ScBiO4 (P2/c)

This crystal was modelled from YBiO4 (P2/c; itself a constructed crystal) by replacing Y by Sc.

Method
Structure relaxed by r2SCAN in our DFT code. Also run on that structure: the hybrid HSE06 (our DFT code). Relaxed separately: PBEsol (our DFT code).

Computing times, on virtual CPUs of a shared Intel Xeon server
Method | k-points | One run
r2SCAN (our DFT code) | 5×5×5 | 62 s on 1 CPU
PBEsol (our DFT code) | 5×5×5 | 52 s on 1 CPU
SCAN+rVV10 (VASP) | 5×5×5 | not given
r2SCAN+rVV10 (our DFT code) | 5×5×5 | 50 s on 1 CPU
r2SCAN0 (VASP) | 3×3×3 | not given
HSE06 (our DFT code) | 3×3×3 | 77 s on 1 CPU
One run is the wall time to compute the 12-atom cell from scratch, at fixed geometry with those k-points, plus any analysis of its bands, orbitals and charges, which differs between methods. Semilocal runs correct the energies, forces and stresses of HSE06 (our DFT code) for a coarse k-mesh, and a single run's time leaves them out.

Spin-orbit coupling is left out of the properties listed below, though the crystal holds Bi. For the thermal conductivity, force constants were fitted to randomly displaced supercells, with k-meshes of their own, for the phonons' Boltzmann equation with three-phonon, four-phonon and isotope scattering. The crystal is perfect, ordered and at its 0 K volume, and conduction and scattering by electrons are left out. With r2SCAN or PBEsol, half of about 90 measured crystals came within a fifth and nine in ten within a factor of 2, not counting the softest and most anharmonic, for which no value is given. A learned potential lacks long-range dipole forces, and is typically 10 to 25% from DFT. The HSE06 k-mesh is coarse, which can put its gap about 0.1 eV off.

Properties
Property | r2SCAN | HSE06 | PBEsol
Band gap (eV) | 1.56 | 2.58 | 1.06
Formation energy (eV/atom) | −2.143 | n/a | −2.019
Volume per atom (Å³) | 12.62 | n/a | 12.57
Mean lattice thermal conductivity at 300 K (W/(m K)) | 11.6 | n/a | n/a

In r2SCAN the valence edge is mainly O p; the conduction edge is mainly O p and Bi s. r2SCAN0 typically makes a semiconductor's gap 0.7 eV too wide. The hybrid r2SCAN0 in the program VASP disagrees on the band gap, giving 3.60 eV.

Stability
At 0 K, r2SCAN finds no imaginary vibration at the zone centre.

Structure
{"space_group": "P2/c (No. 13)", "abc_angstrom": [4.904, 5.803, 5.324], "angles": [90, 91.3, 90], "sites": [["O", "4g", 0.2277, 0.1036, 0.0794], ["O", "4g", 0.2709, 0.6056, 0.0747], ["Sc", "2e", 0, 0.1643, 0.75], ["Bi", "2f", 0.5, 0.3248, 0.25]]}